Relaxed structures from a DFT study of Ir(C2H4)2Cp adsorbed on Al/Ir-terminated IrAl(110)

They can include metastable forms and reference structures, such as a clean host or a free molecule. Learned potentials proposed many of the starting structures, and made any amorphous part.

A slab (Al56C9H13Ir57), relaxed in rev-vdW-DF2 with the first 56 atoms held:
135
Lattice="14.7277 0 0 -4.9092 12.1497 0 0 0 27.5" pbc="T T F"
Al 3.682 0 6
Al 11.046 0 6
Ir 1.227 0.868 6
Ir 8.591 0.868 6
Al 6.137 1.736 6
Al 13.5 1.736 6
Ir 3.682 2.603 6
Ir 11.046 2.603 6
Al 1.227 3.471 6
Al 8.591 3.471 6
Ir -1.227 4.339 6
Ir 6.137 4.339 6
Al 3.682 5.207 6
Al 11.046 5.207 6
Ir 1.227 6.075 6
Ir 8.591 6.075 6
Al -1.227 6.943 6
Al 6.137 6.943 6
Ir 3.682 7.811 6
Ir 11.046 7.811 6
Al 1.227 8.678 6
Al 8.591 8.678 6
Ir -1.227 9.546 6
Ir 6.137 9.546 6
Al -3.682 10.414 6
Al 3.682 10.414 6
Ir 1.227 11.282 6
Ir 8.591 11.282 6
Al 0 0 8.126
Al 7.364 0 8.126
Ir 4.909 0.868 8.126
Ir 12.273 0.868 8.126
Al 2.455 1.736 8.126
Al 9.819 1.736 8.126
Ir 0 2.603 8.126
Ir 7.364 2.603 8.126
Al 4.909 3.471 8.126
Al 12.273 3.471 8.126
Ir 2.455 4.339 8.126
Ir 9.819 4.339 8.126
Al 0 5.207 8.126
Al 7.364 5.207 8.126
Ir -2.455 6.075 8.126
Ir 4.909 6.075 8.126
Al 2.455 6.943 8.126
Al 9.819 6.943 8.126
Ir 0 7.811 8.126
Ir 7.364 7.811 8.126
Al -2.455 8.678 8.126
Al 4.909 8.678 8.126
Ir 2.455 9.546 8.126
Ir 9.819 9.546 8.126
Al 0 10.414 8.126
Al 7.364 10.414 8.126
Ir -2.455 11.282 8.126
Ir 4.909 11.282 8.126
Ir 1.252 0.833 10.22
Ir 8.59 0.867 10.194
Ir 3.684 2.605 10.194
Ir 11.046 2.601 10.195
Ir -1.23 4.341 10.196
Ir 6.135 4.342 10.194
Ir 1.229 6.073 10.195
Ir 8.592 6.073 10.194
Ir 3.681 7.816 10.195
Ir 11.044 7.811 10.195
Ir 6.138 9.548 10.194
Ir -1.246 9.573 10.215
Ir 1.227 11.285 10.195
Ir 8.591 11.279 10.195
Al 3.691 0.004 10.293
Al 11.044 -0.001 10.266
Al 6.145 1.743 10.259
Al 13.501 1.737 10.268
Al 1.225 3.471 10.267
Al 8.59 3.47 10.268
Al 3.684 5.212 10.268
Al 11.044 5.203 10.27
Al -1.225 6.942 10.265
Al 6.137 6.945 10.269
Al 1.227 8.677 10.267
Al 8.584 8.671 10.26
Al -3.688 10.407 10.294
Al 3.683 10.416 10.267
Ir 4.948 0.897 12.273
Ir 12.257 0.871 12.274
Ir 0 2.603 12.271
Ir 7.363 2.608 12.277
Ir 9.813 4.332 12.274
Ir 2.456 4.355 12.275
Ir 4.912 6.085 12.274
Ir 12.274 6.067 12.275
Ir -0.003 7.814 12.268
Ir 7.364 7.809 12.277
Ir 2.464 9.546 12.275
Ir 9.782 9.518 12.275
Ir 4.91 11.283 12.272
Al 14.675 0 12.438
Al 2.47 1.786 12.433
Al -2.461 8.648 12.444
Al 0.033 10.41 12.444
Ir -2.455 11.287 12.407
Al 7.385 0.006 12.51
Al 9.807 1.735 12.512
Al 4.921 3.497 12.514
Al 12.271 3.468 12.508
Al 0 5.208 12.509
Al 7.362 5.208 12.512
Al 9.808 6.919 12.508
Al 2.455 6.951 12.508
Al 4.917 8.682 12.511
Al 7.344 10.409 12.515
H -2.887 11.915 14.143
C -2.259 11.029 14.642
H 10.782 9.615 15.171
H -0.354 12.141 15.151
C -3.001 10.074 15.462
C -1.108 11.412 15.451
H 2.803 2.32 15.799
H 9.206 11.497 16.008
H -0.399 1.15 16.242
C 14.627 0.146 16.555
C 2.202 1.941 16.633
C -2.233 9.761 16.625
C -1.08 10.588 16.625
Ir -2.909 11.987 16.582
H 1.255 2.473 16.762
H -2.505 9.039 17.391
H -0.311 10.61 17.394
H 3.943 1.302 17.788
C 2.852 1.381 17.779
C -4.579 12.061 17.9
H 9.949 11.098 18.376
H 0.359 0.751 18.6
H 2.409 1.492 18.77

A slab (Al56C9H13Ir57), relaxed in rev-vdW-DF2 with the first 56 atoms held:
135
Lattice="14.7277 0 0 -4.9092 12.1497 0 0 0 27.5" pbc="T T F"
Al 3.682 0 6
Al 11.046 0 6
Ir 1.227 0.868 6
Ir 8.591 0.868 6
Al 6.137 1.736 6
Al 13.5 1.736 6
Ir 3.682 2.603 6
Ir 11.046 2.603 6
Al 1.227 3.471 6
Al 8.591 3.471 6
Ir -1.227 4.339 6
Ir 6.137 4.339 6
Al 3.682 5.207 6
Al 11.046 5.207 6
Ir 1.227 6.075 6
Ir 8.591 6.075 6
Al -1.227 6.943 6
Al 6.137 6.943 6
Ir 3.682 7.811 6
Ir 11.046 7.811 6
Al 1.227 8.678 6
Al 8.591 8.678 6
Ir -1.227 9.546 6
Ir 6.137 9.546 6
Al -3.682 10.414 6
Al 3.682 10.414 6
Ir 1.227 11.282 6
Ir 8.591 11.282 6
Al 0 0 8.126
Al 7.364 0 8.126
Ir 4.909 0.868 8.126
Ir 12.273 0.868 8.126
Al 2.455 1.736 8.126
Al 9.819 1.736 8.126
Ir 0 2.603 8.126
Ir 7.364 2.603 8.126
Al 4.909 3.471 8.126
Al 12.273 3.471 8.126
Ir 2.455 4.339 8.126
Ir 9.819 4.339 8.126
Al 0 5.207 8.126
Al 7.364 5.207 8.126
Ir -2.455 6.075 8.126
Ir 4.909 6.075 8.126
Al 2.455 6.943 8.126
Al 9.819 6.943 8.126
Ir 0 7.811 8.126
Ir 7.364 7.811 8.126
Al -2.455 8.678 8.126
Al 4.909 8.678 8.126
Ir 2.455 9.546 8.126
Ir 9.819 9.546 8.126
Al 0 10.414 8.126
Al 7.364 10.414 8.126
Ir -2.455 11.282 8.126
Ir 4.909 11.282 8.126
Ir 1.226 0.871 10.194
Ir 8.59 0.868 10.197
Ir 3.683 2.601 10.194
Ir 11.046 2.604 10.198
Ir -1.227 4.343 10.195
Ir 6.134 4.339 10.193
Ir 1.229 6.076 10.193
Ir 8.576 6.096 10.211
Ir 3.682 7.808 10.195
Ir 11.045 7.814 10.194
Ir -1.228 9.545 10.194
Ir 6.153 9.522 10.215
Ir 1.228 11.278 10.195
Ir 8.593 11.283 10.195
Al 3.682 -0.001 10.269
Al 11.045 0.001 10.268
Al 6.135 1.731 10.268
Al 13.502 1.74 10.269
Al 1.228 3.473 10.269
Al 8.592 3.468 10.267
Al 3.673 5.2 10.26
Al 11.049 5.207 10.268
Al -1.225 6.944 10.266
Al 6.13 6.938 10.291
Al 1.225 8.677 10.267
Al 8.596 8.683 10.291
Al -3.673 10.423 10.26
Al 3.681 10.414 10.268
Ir 4.907 0.86 12.274
Ir 12.273 0.882 12.275
Ir 0.004 2.612 12.274
Ir 7.361 2.593 12.276
Ir 2.453 4.335 12.277
Ir 9.817 4.344 12.272
Ir 4.872 6.047 12.272
Ir -2.442 6.079 12.276
Ir 0.001 7.81 12.273
Ir 2.441 9.547 12.274
Ir 9.856 9.576 12.27
Ir -2.451 11.288 12.278
Ir 4.91 11.28 12.272
Al 7.353 5.175 12.43
Al 9.855 6.944 12.431
Ir 7.364 7.813 12.374
Al 4.868 8.674 12.443
Al 7.378 10.452 12.442
Al 0.012 0.024 12.512
Al 2.455 1.736 12.514
Al 9.817 1.735 12.505
Al 4.896 3.448 12.508
Al 12.277 3.481 12.505
Al 0.009 5.21 12.512
Al 2.436 6.936 12.515
Al -2.432 8.687 12.507
Al -0.009 10.412 12.512
Al 2.452 12.144 12.507
C 7.442 7.748 14.801
H 6.746 8.593 14.813
H 9.44 8.774 15.117
H 6.028 6.023 15.163
C 7.04 6.418 15.241
C 8.829 7.88 15.249
C 8.187 5.693 15.674
C 9.3 6.593 15.68
H 8.213 4.641 15.946
H 10.324 6.339 15.94
Ir 7.787 7.412 17.132
H 7.744 10.085 17.596
H 5.406 6.246 17.737
H 9.969 8.929 17.717
C 7.868 9.212 18.244
C 6.069 6.921 18.285
C 9.135 8.563 18.323
H 5.56 7.783 18.721
H 7.46 5.325 18.862
C 7.24 6.395 18.913
H 7.214 9.213 19.121
H 9.44 8.059 19.242
H 7.624 6.88 19.817

A slab (Al56C9H13Ir57), relaxed in rev-vdW-DF2 with the first 56 atoms held:
135
Lattice="14.7277 0 0 -4.9092 12.1497 0 0 0 27.5" pbc="T T F"
Al 3.682 0 6
Al 11.046 0 6
Ir 1.227 0.868 6
Ir 8.591 0.868 6
Al 6.137 1.736 6
Al 13.5 1.736 6
Ir 3.682 2.603 6
Ir 11.046 2.603 6
Al 1.227 3.471 6
Al 8.591 3.471 6
Ir -1.227 4.339 6
Ir 6.137 4.339 6
Al 3.682 5.207 6
Al 11.046 5.207 6
Ir 1.227 6.075 6
Ir 8.591 6.075 6
Al -1.227 6.943 6
Al 6.137 6.943 6
Ir 3.682 7.811 6
Ir 11.046 7.811 6
Al 1.227 8.678 6
Al 8.591 8.678 6
Ir -1.227 9.546 6
Ir 6.137 9.546 6
Al -3.682 10.414 6
Al 3.682 10.414 6
Ir 1.227 11.282 6
Ir 8.591 11.282 6
Al 0 0 8.126
Al 7.364 0 8.126
Ir 4.909 0.868 8.126
Ir 12.273 0.868 8.126
Al 2.455 1.736 8.126
Al 9.819 1.736 8.126
Ir 0 2.603 8.126
Ir 7.364 2.603 8.126
Al 4.909 3.471 8.126
Al 12.273 3.471 8.126
Ir 2.455 4.339 8.126
Ir 9.819 4.339 8.126
Al 0 5.207 8.126
Al 7.364 5.207 8.126
Ir -2.455 6.075 8.126
Ir 4.909 6.075 8.126
Al 2.455 6.943 8.126
Al 9.819 6.943 8.126
Ir 0 7.811 8.126
Ir 7.364 7.811 8.126
Al -2.455 8.678 8.126
Al 4.909 8.678 8.126
Ir 2.455 9.546 8.126
Ir 9.819 9.546 8.126
Al 0 10.414 8.126
Al 7.364 10.414 8.126
Ir -2.455 11.282 8.126
Ir 4.909 11.282 8.126
Ir 8.615 0.834 10.22
Ir 1.226 0.867 10.194
Ir 3.682 2.601 10.195
Ir 11.048 2.605 10.195
Ir -1.229 4.342 10.194
Ir 6.134 4.341 10.196
Ir 1.228 6.073 10.194
Ir 8.593 6.073 10.195
Ir 3.68 7.81 10.195
Ir 11.045 7.816 10.195
Ir -1.226 9.548 10.194
Ir 6.118 9.572 10.214
Ir 1.227 11.28 10.195
Ir 8.59 11.285 10.195
Al 3.68 -0.001 10.266
Al 11.054 0.004 10.293
Al 6.137 1.737 10.268
Al 13.509 1.743 10.259
Al 1.226 3.47 10.268
Al 8.589 3.471 10.267
Al 3.68 5.203 10.27
Al 11.048 5.212 10.268
Al -1.227 6.945 10.269
Al 6.139 6.942 10.265
Al 1.219 8.672 10.26
Al 8.591 8.677 10.267
Al -3.68 10.416 10.267
Al 3.676 10.407 10.293
Ir 4.892 0.871 12.275
Ir 12.312 0.896 12.273
Ir -0.001 2.608 12.277
Ir 7.363 2.604 12.271
Ir 2.449 4.332 12.274
Ir 9.819 4.355 12.275
Ir -2.452 6.085 12.274
Ir 4.91 6.067 12.275
Ir 0 7.809 12.277
Ir 7.361 7.814 12.268
Ir 2.418 9.518 12.274
Ir 9.827 9.546 12.275
Ir -2.454 11.283 12.272
Al 7.311 0 12.44
Al 9.834 1.784 12.436
Al 4.903 8.648 12.441
Al 7.396 10.41 12.443
Ir 4.906 11.289 12.404
Al 0.021 0.006 12.51
Al 2.443 1.735 12.512
Al 4.906 3.469 12.508
Al 12.284 3.496 12.514
Al -0.002 5.208 12.512
Al 7.364 5.209 12.509
Al 2.443 6.919 12.508
Al 9.818 6.951 12.508
Al -2.447 8.682 12.511
Al -0.02 10.409 12.516
H 4.471 11.887 14.166
C 5.115 11.015 14.648
H 3.469 9.549 15.162
H 7.009 12.146 15.152
C 4.413 10.014 15.446
C 6.277 11.392 15.442
H 10.101 2.268 15.926
H 1.88 11.35 16.128
H 6.967 0.997 16.425
C 5.217 9.67 16.575
C 6.353 10.523 16.581
Ir 4.496 11.883 16.64
C 2.389 12.14 16.689
C 9.549 1.838 16.768
H 8.593 2.334 16.959
H 4.981 8.912 17.317
H 7.141 10.529 17.33
H 11.356 1.208 17.823
C 10.264 1.254 17.862
C 2.869 11.868 18.01
H 2.706 10.883 18.457
H 7.81 0.532 18.74
H 9.861 1.311 18.875

A slab (Al56C9H13Ir57), relaxed in rev-vdW-DF2 with the first 56 atoms held:
135
Lattice="14.7277 0 0 -4.9092 12.1497 0 0 0 27.5" pbc="T T F"
Al 3.682 0 6
Al 11.046 0 6
Ir 1.227 0.868 6
Ir 8.591 0.868 6
Al 6.137 1.736 6
Al 13.5 1.736 6
Ir 3.682 2.603 6
Ir 11.046 2.603 6
Al 1.227 3.471 6
Al 8.591 3.471 6
Ir -1.227 4.339 6
Ir 6.137 4.339 6
Al 3.682 5.207 6
Al 11.046 5.207 6
Ir 1.227 6.075 6
Ir 8.591 6.075 6
Al -1.227 6.943 6
Al 6.137 6.943 6
Ir 3.682 7.811 6
Ir 11.046 7.811 6
Al 1.227 8.678 6
Al 8.591 8.678 6
Ir -1.227 9.546 6
Ir 6.137 9.546 6
Al -3.682 10.414 6
Al 3.682 10.414 6
Ir 1.227 11.282 6
Ir 8.591 11.282 6
Al 0 0 8.126
Al 7.364 0 8.126
Ir 4.909 0.868 8.126
Ir 12.273 0.868 8.126
Al 2.455 1.736 8.126
Al 9.819 1.736 8.126
Ir 0 2.603 8.126
Ir 7.364 2.603 8.126
Al 4.909 3.471 8.126
Al 12.273 3.471 8.126
Ir 2.455 4.339 8.126
Ir 9.819 4.339 8.126
Al 0 5.207 8.126
Al 7.364 5.207 8.126
Ir -2.455 6.075 8.126
Ir 4.909 6.075 8.126
Al 2.455 6.943 8.126
Al 9.819 6.943 8.126
Ir 0 7.811 8.126
Ir 7.364 7.811 8.126
Al -2.455 8.678 8.126
Al 4.909 8.678 8.126
Ir 2.455 9.546 8.126
Ir 9.819 9.546 8.126
Al 0 10.414 8.126
Al 7.364 10.414 8.126
Ir -2.455 11.282 8.126
Ir 4.909 11.282 8.126
Ir 1.228 0.866 10.195
Ir 8.592 0.868 10.197
Ir 3.681 2.602 10.195
Ir 11.045 2.606 10.196
Ir -1.226 4.34 10.194
Ir 6.126 4.353 10.206
Ir 1.226 6.074 10.194
Ir 8.592 6.076 10.196
Ir 3.692 7.796 10.206
Ir 11.045 7.81 10.194
Ir -1.227 9.544 10.196
Ir 6.138 9.547 10.194
Ir 1.226 11.283 10.198
Ir 8.59 11.284 10.194
Al 11.046 0.004 10.269
Al 6.137 1.735 10.269
Al 13.502 1.737 10.269
Al 1.222 3.466 10.263
Al 8.592 3.471 10.269
Al 3.674 5.2 10.274
Al 11.048 5.208 10.268
Al -1.229 6.942 10.267
Al 6.144 6.946 10.278
Al 1.226 8.68 10.27
Al 8.597 8.683 10.263
Al -3.683 10.413 10.269
Al 3.681 10.416 10.269
Al -1.229 12.147 10.269
Ir 4.909 0.86 12.275
Ir 12.276 0.874 12.274
Ir 0.001 2.602 12.277
Ir 7.364 2.605 12.274
Ir 2.433 4.323 12.271
Ir 9.828 4.339 12.276
Ir -2.454 6.075 12.274
Ir 4.911 6.07 12.313
Ir -0.012 7.811 12.275
Ir 7.388 7.829 12.276
Ir 2.456 9.545 12.275
Ir 9.817 9.548 12.277
Ir -2.459 11.277 12.274
Ir 4.911 11.29 12.277
Al 0 0 12.513
Al 7.365 0.001 12.507
Al 2.447 1.722 12.512
Al 9.82 1.74 12.508
Al 4.902 3.446 12.473
Al 12.281 3.473 12.511
Al -0.011 5.202 12.513
Al 7.391 5.209 12.468
Al 2.424 6.943 12.46
Al 9.831 6.947 12.511
Al -2.463 8.677 12.51
Al 4.918 8.703 12.451
Al -0.002 10.409 12.507
Al 7.373 10.432 12.502
H 4.936 6.472 14.245
H 3.765 5.353 15.18
C 4.732 5.866 15.196
H 7.339 8.261 15.243
H 5.135 9.844 15.448
H 6.854 5.488 15.583
C 5.831 5.344 15.951
C 6.764 8.444 16.152
C 5.601 9.28 16.253
H 2.408 6.623 16.36
H 5.698 4.426 16.529
Ir 5.087 7.149 16.794
C 3.011 6.926 17.219
C 7.085 7.958 17.474
H 3.731 4.904 17.624
C 5.176 9.245 17.621
H 7.922 7.314 17.729
H 2.612 7.797 17.744
C 3.764 5.949 17.948
H 4.308 9.757 18.027
C 6.108 8.456 18.377
H 3.911 6.066 19.024
H 6.057 8.255 19.444
